Relaxed structures: amorphous Si66Al22Ca12 oxynitride with 42% N

A learned potential made each cell by melting and quenching, and DFT then relaxed it at 0 K.

A cell of the glass, with its volume free (Al9Ca5N25O35Si27), relaxed in r2SCAN+rVV10:
101
Lattice="10.7223 0 0 0 10.7223 0 0 0 10.7223" pbc="T T T"
Al 7.164 10.418 0.133
Si 2.945 1.638 0.233
N 8.523 0.989 0.292
N 0.96 5.063 0.303
O 1.527 2.441 0.36
N 5.56 6.915 0.636
Al 9.797 4.207 0.748
O 10.249 9.34 0.704
N 8.042 4.509 0.885
Si 7.054 7.747 1.008
N 6.439 9.326 1.43
N 1.703 7.182 1.516
O 2.893 1.012 1.738
Si 1.991 5.475 1.759
Si 8.928 1.581 1.866
O 9.904 2.911 1.905
N 3.613 5.336 2.135
Si 5.056 6.221 2.057
N 7.933 6.852 2.179
Si 7.559 5.137 2.335
Si 10.47 9.762 2.267
N 3.811 9.275 2.442
O 10.162 0.62 2.504
Si 2.359 8.26 2.652
Ca 1.145 2.393 2.766
N 5.926 4.95 2.76
Si 5.509 9.136 2.809
N 1.374 9.644 2.802
O 7.69 1.595 2.881
Si 2.834 10.634 2.887
O 1.12 4.832 2.963
O 5.377 7.496 3.312
O 9.549 8.978 3.295
O 3.069 3.25 3.511
Si 4.527 4.185 3.53
Al 8.921 7.41 3.593
O 8.325 4.507 3.671
O 6.374 9.885 3.953
O 2.522 7.529 4.093
O 10.257 6.471 4.159
N 5.234 2.728 4.289
N 2.879 0.64 4.368
Al 6.826 1.906 4.381
Si 0.497 5.258 4.406
Si 3.649 2.13 4.631
O 10.578 3.809 4.819
N 4.217 5.362 4.886
O 7.771 7.143 4.927
Si 8.957 3.926 5.026
Al 5.937 7.119 5.008
Si 2.988 6.464 5.209
O 8.3 2.495 5.38
Ca 0.88 10.259 5.396
O 1.561 5.695 5.58
Si 6.794 9.911 5.592
O 6.656 0.811 5.806
O 3.004 2.676 6.008
N 5.665 8.717 6.029
N 8.42 9.902 6.212
O 8.82 4.97 6.26
N 6.245 5.92 6.424
Si 7.877 6.286 6.408
O 10.438 1.259 6.535
Al 8.547 1.051 6.59
Si 4.686 5.385 6.636
O 0.086 8.518 6.573
N 3.623 7.025 6.704
Si 9.312 8.805 7.182
Si 4.682 8.281 7.306
O 1.888 0.334 7.464
N 8.441 7.38 7.546
Si 3.289 2.987 7.573
Ca 1.27 6.962 7.626
Si 0.748 1.506 7.779
N 4.094 4.43 7.837
O 3.792 9.474 8.033
N 4.275 1.605 8.107
N 1.637 2.935 8.191
Si 3.277 0.263 8.349
O 8.312 1.408 8.273
O 5.498 7.79 8.64
O 9.672 9.424 8.709
Al 7.181 7.241 8.892
O 0.013 1.128 9.193
O 7.104 5.552 9.184
O 6.503 3.002 9.44
Si 5.329 1.875 9.538
Si 9.221 1.675 9.572
O 2.345 7.194 9.612
Al 0.85 3.408 9.78
N 9.638 3.396 9.766
Al 7.805 4.121 9.838
O 5.853 0.336 9.904
O 2.88 0.233 9.973
Ca 4.967 4.827 9.999
O 10.476 7.259 9.965
Si 9.566 8.635 10.116
N 7.88 8.367 10.3
Ca 4.217 8.73 10.38
N 4.252 2.584 10.639
Si 1.174 6.798 10.632

A cell of the glass, with its volume free (Al9Ca5N25O35Si27), relaxed in r2SCAN+rVV10:
101
Lattice="10.6256 0 0 0 10.6256 0 0 0 10.6256" pbc="T T T"
O 7.821 7.016 0.044
N 7.869 10.097 0.03
Si 9.568 10.326 0.013
N 5.708 3.111 0.234
O 8.56 3.53 0.218
Si 4.854 4.607 0.297
O 9.961 1.229 0.497
O 5.346 0.445 0.701
Si 4.599 1.859 0.657
Ca 10.59 5.35 0.768
O 10.488 9.234 0.826
N 1.522 7.178 1.023
N 3.353 4.875 1.148
N 5.964 5.554 1.171
Si 3.089 6.649 1.22
Si 6.814 10.555 1.294
Al 8.844 2.266 1.43
Si 7.416 6.497 1.537
N 0.996 3.39 1.909
Si 1.023 8.569 1.86
N 3.855 2.342 2.149
Si 2.618 3.664 2.1
O 8.925 6.136 2.13
N 7.444 1.32 2.197
O 2.076 9.706 2.176
O 6.585 9.331 2.262
Si 5.31 5.941 2.737
N 3.876 6.972 2.731
O 9.198 3.321 2.765
Ca 1.331 0.95 2.897
N 6.715 6.78 3.15
Si 0.081 3.69 3.309
O 0.272 8.142 3.285
O 9.507 0.319 3.518
Al 9.615 6.878 3.647
Si 4.287 3.036 3.682
Si 8.065 1.03 3.755
O 2.832 3.811 3.763
N 5.337 4.458 3.778
O 8.628 8.428 3.837
Al 6.82 8.511 3.798
N 10.569 5.207 4.013
Si 3.781 7.885 4.236
N 4.773 9.301 4.25
Al 10.03 9.466 4.311
Ca 7.855 4.515 4.403
O 0.367 2.546 4.507
Si 5.17 0.2 4.616
N 6.898 0.137 4.723
O 0.973 10.336 4.817
N 4.501 1.797 4.914
O 8.406 2.174 4.924
O 2.44 8.277 5.093
Si 5.066 5.242 5.317
N 4.561 6.81 5.299
N 9.274 6.548 5.642
Si 9.881 2.347 5.73
Si 10.424 5.288 5.71
N 6.926 8.302 5.892
Si 1.962 9.619 5.874
Si 7.474 9.947 6.13
O 4.116 4.22 6.178
O 6.473 5.16 6.175
N 9.188 9.456 6.18
O 9.606 3.9 6.263
Si 8.496 7.773 6.427
Si 4.379 2.621 6.512
O 1.104 5.368 6.594
O 3.185 10.478 6.564
Al 5.374 7.673 6.712
N 10.228 1.348 7.007
O 0.946 9.32 7.137
N 5.872 2.699 7.291
Si 10.234 10.328 7.356
O 3.162 2.425 7.583
N 7.191 10.56 7.636
Al 5.845 4.585 7.786
O 4.663 8.812 7.767
O 5.217 6.401 8.009
Si 6.343 1.308 8.141
O 8.179 7.703 8.115
Si 3.816 10.13 8.135
Al 1.039 5.401 8.314
O 2.383 6.567 8.539
O 4.909 0.656 8.581
Al 7.967 9.448 8.94
Ca 10.069 2.724 8.962
Si 3.063 3.199 9.026
O 7.172 4.712 9.039
Si 3.892 6.292 9
N 9.809 9.954 8.968
O 1.566 3.822 9.071
O 7.444 1.99 9.198
N 4.244 4.555 9.21
N 10.098 5.622 9.152
Al 8.432 6.237 9.226
O 2.696 9.956 9.215
Ca 1.2 8.453 9.419
Si 7.171 3.357 10.042
O 3.326 2.169 10.261
O 4.026 6.993 10.472

A cell of the glass, with its volume free (Al9Ca5N25O35Si27), relaxed in r2SCAN+rVV10:
101
Lattice="10.9521 0 0 0 10.9521 0 0 0 10.9521" pbc="T T T"
Ca 9.931 9.244 0.014
Si 7.043 7.657 0.134
Al 1.403 4.354 0.515
O 2.12 10.833 0.525
Si 6.617 4.515 0.592
O 8.243 3.935 0.696
Ca 9.656 6.031 0.77
O 8.433 7.864 0.917
Si 1.586 7.623 1.005
O 1.34 6.017 1.074
O 3.838 1.845 1.21
N 5.835 8.393 1.167
Si 4.506 7.32 1.321
Si 5.878 10.086 1.438
Si 3.182 0.363 1.65
N 0.222 8.326 1.666
O 3.051 8.04 1.751
O 9.898 0.317 2.127
N 1.066 3.381 2.11
Si 8.097 3.742 2.342
N 6.473 4.276 2.354
N 4.482 10.526 2.356
O 7.143 10.686 2.478
O 7.988 2.148 2.712
O 1.948 0.681 2.77
O 4.783 6.558 2.766
Si 8.487 0.567 2.879
Ca 5.585 1.766 3.065
Si 1.907 2.299 3.087
N 9.334 4.702 3.091
Si 0.177 8.256 3.303
Al 0.018 3.866 3.547
Al 10.872 0.414 3.677
O 3.473 2.426 3.703
Al 5.831 5.409 3.661
O 3.022 4.833 3.759
O 1.515 7.492 3.825
O 9.842 7.384 3.959
Ca 3.675 8.446 3.983
O 0.151 9.681 4.098
Si 8.905 6.04 4.153
N 0.705 2.158 4.433
N 7.271 6.328 4.387
N 9.069 0.525 4.516
Al 2.017 5.993 4.497
Si 3.661 3.728 4.729
O 0.663 4.926 4.849
N 5.193 4.24 5.151
O 6.576 1.187 5.539
O 8.48 3.147 5.466
Si 8.237 1.507 5.592
O 9.423 5.496 5.686
N 2.852 6.71 5.897
Ca 9.686 9.059 5.92
O 2.809 3.144 5.995
Si 1.432 2.276 6.058
Si 6.992 6.787 6.061
O 5.403 7.229 6.182
Si 8.467 4.404 6.527
Al 0.057 4.975 6.53
O 8.015 7.883 6.541
O 1.647 0.795 6.664
N 1.145 8.971 6.775
Si 5.623 4.249 6.865
N 7.069 5.187 6.873
Si 4.134 6.566 7.044
O 0.562 3.243 7.078
Si 1.863 7.515 7.116
Si 6.513 1.259 7.274
N 8.247 1.348 7.296
O 10.305 10.773 7.395
O 5.837 2.734 7.469
Si 0.987 10.452 7.459
N 0.69 6.291 7.612
O 9.523 4.316 7.755
N 4.652 5.191 7.916
N 3.258 7.511 8.136
N 6.101 10.95 8.283
Si 9.357 0.727 8.383
Al 10.669 3.367 8.762
O 1.242 10.649 9.06
O 10.198 1.799 9.212
Si 0.12 6.139 9.178
O 8.644 10.657 9.456
Al 4.797 0.152 9.593
O 3.938 1.627 9.587
Si 7.036 10.22 9.56
Si 3.405 7.944 9.734
O 7.1 8.588 9.696
N 3.79 9.623 9.742
Al 5.071 5.415 9.765
O 10.145 7.213 9.838
N 0.199 4.648 9.976
Si 2.198 9.93 10.15
N 1.765 8.254 10.362
O 2.749 3.728 10.639
Si 4.01 2.756 10.729
N 5.377 3.776 10.678
N 6.71 6.013 10.736
N 4.115 6.73 10.69
N 6.179 10.869 10.896

A cell of the glass, with its volume free (Al9Ca5N25O33Si26), relaxed in r2SCAN+rVV10:
98
Lattice="10.4834 0 0 0 10.4834 0 0 0 10.4834" pbc="T T T"
O 0.125 2.258 0.053
Al 9.421 0.938 0.403
O 7.368 2.924 0.616
O 0.277 10.251 0.634
N 9.583 4.974 0.668
Si 3.111 4.975 0.774
N 1.665 5.98 0.931
Si 4.089 10.001 0.897
N 2.619 3.375 1.187
O 5.508 9.266 1.219
O 4.276 1.079 1.288
Si 1.095 2.636 1.277
O 6.683 6.879 1.349
O 2.681 9.467 1.592
O 4.174 5.606 1.871
N 8.554 1.057 2
O 0.57 8.284 2.005
Si 3.288 2.083 2.109
Si 7.619 2.44 2.146
Si 1.08 9.993 2.064
Si 6.388 8.217 2.192
N 1.688 1.298 2.273
Si 9.657 4.629 2.306
Si 1.2 6.843 2.412
O 0.24 3.362 2.502
N 7.96 8.732 2.73
O 8.254 3.922 2.767
Si 8.624 10.287 3.126
O 6.417 2.223 3.183
N 10.273 6.006 3.271
Si 4.037 6.466 3.306
O 3.953 2.583 3.447
N 2.488 7.175 3.447
N 5.244 7.736 3.366
N 10.43 10.323 3.487
Ca 6.128 4.526 3.655
Al 8.828 7.412 3.764
Al 0.61 1.705 3.861
Al 5.13 1.553 4.259
O 7.827 6.178 4.514
O 7.906 0.172 4.563
N 4.19 5.333 4.557
N 4.348 10.369 4.555
O 9.67 2.418 4.666
Si 5.048 8.774 4.746
O 1.522 4.027 4.834
Al 0.385 5.393 5.024
Si 0.084 9.681 5.15
Si 2.513 7.707 5.178
N 1.943 1.432 5.266
N 9.39 8.381 5.265
N 1.7 9.207 5.389
O 6.529 8.828 5.484
Si 2.916 0.03 5.59
Si 2.928 5.018 5.572
O 7.204 4.086 5.653
O 5.362 2.252 5.821
N 4.029 7.988 5.818
Si 8.066 9.492 5.79
N 1.759 6.34 5.877
Si 8.025 5.461 5.957
Si 1.751 2.878 6.116
Si 9.394 1.829 6.158
N 9.888 0.232 6.278
N 9.663 5.233 6.443
Si 6.454 3.031 6.683
N 2.917 3.883 6.836
N 7.807 1.942 6.96
N 0.25 2.734 7.04
O 3.282 0.014 7.206
O 7.204 6.185 7.155
Ca 0.108 7.369 7.284
N 7.759 9.577 7.486
Ca 5.405 8.679 7.579
Si 10.123 4.135 7.8
N 5.65 3.989 7.909
Si 7.43 0.721 8.107
Si 6.262 5.504 8.334
O 5.829 0.701 8.415
Ca 0.864 0.87 8.372
Al 3.813 3.716 8.439
Al 4.095 0.717 8.599
O 8.806 3.778 8.61
O 10.44 9.251 8.562
O 3.22 2.137 8.939
O 0.749 4.64 8.922
O 5.586 6.916 8.931
Si 8.835 9.383 8.864
N 8.563 0.523 9.379
O 0.116 6.969 9.457
O 3.648 4.918 9.746
O 7.206 5.399 9.695
O 8.137 8.24 9.757
O 3.754 9.858 9.774
Al 8.252 4.107 10.199
Si 0.376 5.613 10.227
Al 6.948 7.078 10.163
Ca 1.459 8.49 10.183

A cell of the glass, with its volume free (Al9Ca5N25O35Si27), relaxed in r2SCAN+rVV10:
101
Lattice="10.7691 0 0 0 10.7691 0 0 0 10.7691" pbc="T T T"
O 6.066 0.87 0.043
O 1.857 7.604 0.223
Ca 9.074 9.123 0.219
Si 1.968 0.432 0.299
Al 8.328 5.158 0.531
O 6.555 4.987 0.554
O 1.222 9.938 1.04
O 8.917 6.802 1.097
O 8.377 1.461 1.371
O 2.155 1.504 1.539
Si 1.848 8.497 1.533
Al 3.757 2.553 1.56
N 4.405 5.996 1.614
Al 5.151 7.748 1.692
O 3.393 8.773 2.069
N 8.718 4.224 2.168
N 2.596 3.808 2.262
Al 6.042 5.184 2.268
Si 8.967 2.519 2.459
O 6.684 6.808 2.487
Si 8.247 7.367 2.489
N 8.127 9.042 2.458
O 4.624 1.686 2.784
Si 1.602 2.525 2.822
Si 3.594 5.085 2.805
O 0.365 5.54 2.864
O 1.013 8.034 2.874
N 10.684 2.473 2.957
O 5.506 8.897 3.165
Si 9.621 5.149 3.385
N 5.049 4.392 3.57
Si 1.204 6.64 3.742
Al 3.869 9.297 3.7
Si 7.04 9.317 3.702
N 2.842 6.193 3.846
N 8.932 6.608 3.852
N 8.508 2.134 4.125
N 2.297 1.833 4.248
Si 4.022 1.502 4.272
O 6.884 0.027 4.391
Si 10.054 2.735 4.575
O 4.103 10.704 4.664
O 9.886 4.321 4.791
O 9.421 10.463 4.95
Si 8.182 0.77 5.059
O 3.219 8.409 5.056
O 7.215 8.384 5.09
Si 4.83 3.999 5.22
O 3.194 4.313 5.503
Si 2.684 5.838 5.537
N 1.066 6.434 5.52
Al 8.589 7.311 5.497
N 4.743 2.295 5.645
Si 1.555 1.318 5.722
O 0.028 1.943 5.732
N 1.311 10.348 5.689
O 10.116 8.267 6.033
Si 10.455 9.933 6.08
Ca 5.302 7.64 6.223
N 5.634 5.09 6.258
Si 2.563 9.308 6.279
O 7.918 0.933 6.668
Ca 5.808 10.679 6.835
O 3.466 6.382 6.934
Si 0.504 7.315 6.892
N 8.257 6.309 6.994
N 2.229 1.822 7.18
O 3.815 9.589 7.22
Si 3.931 2.19 7.277
Si 6.974 5.212 7.273
O 1.677 8.365 7.309
O 10.098 10.338 7.584
O 7.632 3.791 7.685
Si 4.439 5.348 7.926
N 4.035 3.714 7.994
Al 9.059 0.847 8.098
O 6.101 8.732 8.055
N 4.82 1.192 8.322
N 10.706 6.767 8.33
N 9.921 2.433 8.432
N 5.989 6.051 8.534
Si 9.091 6.434 8.534
Al 0.973 2.194 8.629
Si 8.737 3.52 8.883
Si 6.466 7.655 9.187
Ca 3.456 8.621 9.286
O 8.147 7.61 9.365
O 1.696 3.592 9.498
Si 3.326 3.834 9.54
N 9.073 5.052 9.607
N 3.61 5.541 9.571
O 8.382 0.267 9.714
O 1.094 0.906 9.848
Si 4.686 1.234 9.955
O 7.766 2.827 10.052
Ca 1.034 5.713 10.126
O 3.517 0.064 10.56
N 4.125 2.735 10.595
Al 5.085 5.891 10.625
N 5.537 7.771 10.617
Si 7.61 1.356 10.674

A cell of the glass, with its volume free (Al9Ca4N25O34Si27), relaxed in r2SCAN+rVV10:
99
Lattice="10.5485 0 0 0 10.5485 0 0 0 10.5485" pbc="T T T"
Al 0.994 1.959 0.055
N 10.333 5.255 0.114
Al 8.498 2.771 0.331
Si 8.751 5.812 0.522
O 2.496 2.395 0.732
N 4.847 3.67 0.729
N 6.538 8.014 0.684
N 7.836 4.395 0.916
O 2.743 4.942 0.914
O 10.107 2.1 1.013
Si 5.303 7.147 1.39
Si 7.22 9.407 1.393
Si 4.406 9.956 1.393
Si 3.356 3.48 1.524
O 7.937 1.633 1.722
O 8.871 9.686 1.72
Al 6.275 4.216 1.825
N 4.07 8.262 1.814
O 3.234 0.253 2.027
N 9.001 6.792 1.981
O 1.295 7.588 2.013
N 5.901 10.523 1.996
Al 9.592 0.761 2.152
Ca 0.773 5.411 2.275
Al 10.182 8.444 2.376
Si 6.632 1.318 2.637
O 0.438 10.197 2.558
N 5.967 6.019 2.681
Si 2.78 7.574 2.731
Si 7.612 6.943 3.011
O 6.092 2.798 3.056
O 3.317 3.259 3.115
N 7.152 8.568 3.15
Al 2.026 10.503 3.161
N 3.207 6.112 3.475
O 9.542 1.523 3.856
N 2.536 8.822 4.031
O 7.147 0.568 4.114
O 0.913 3.534 4.08
Si 4.788 6.043 4.142
O 10.398 8.093 4.169
O 2.038 1.24 4.297
Si 2.382 2.789 4.372
Si 6.546 9.467 4.42
O 7.972 6.306 4.466
O 4.977 10.077 4.525
O 8.908 3.806 4.555
Si 10.161 2.775 4.713
O 4.965 7.593 4.71
Si 1.125 8.454 5.028
Si 4.004 8.876 4.997
Al 8.382 1.072 5.308
Ca 5.339 2.703 5.336
Si 8.704 5.211 5.348
N 5.267 5.069 5.481
O 3.083 3.183 5.743
O 10.259 5.545 5.699
N 9.215 10.145 5.889
N 6.886 8.885 5.995
N 1.323 9.792 6.133
N 10.279 2.004 6.259
N 1.616 7.32 6.316
O 7.359 1.982 6.38
Si 0.066 0.278 6.477
O 7.857 4.994 6.681
N 3.889 8.84 6.688
Si 8.42 8.92 6.695
Ca 3.125 5.164 6.824
Si 6.23 5.155 6.941
Si 0.189 6.554 6.873
Al 5.579 8.187 7.142
Si 2.294 8.764 7.14
N 9.496 7.6 7.282
O 5.976 3.64 7.685
N 5.879 6.518 7.872
Si 6.976 2.264 7.989
Al 9.961 2.215 8.14
O 0.765 5.56 8.066
O 0.035 0.348 8.176
O 8.153 9.241 8.297
N 5.866 1.095 8.48
O 1.926 8.988 8.681
O 5.786 8.741 8.848
O 3.488 4.458 8.934
Si 8.982 7.957 8.919
N 8.371 2.489 8.981
N 0.774 3 9.085
Si 0.673 9.8 9.332
Ca 4.034 2.14 9.374
Si 0.473 4.61 9.359
Si 5.995 10.307 9.477
Si 6.306 7.169 9.561
N 8.093 6.737 9.677
O 10.188 8.646 9.81
Si 4.062 4.97 10.337
O 4.53 10.364 10.338
O 1.193 0.253 10.415
N 5.018 6.324 10.451
O 7.274 10.283 10.458
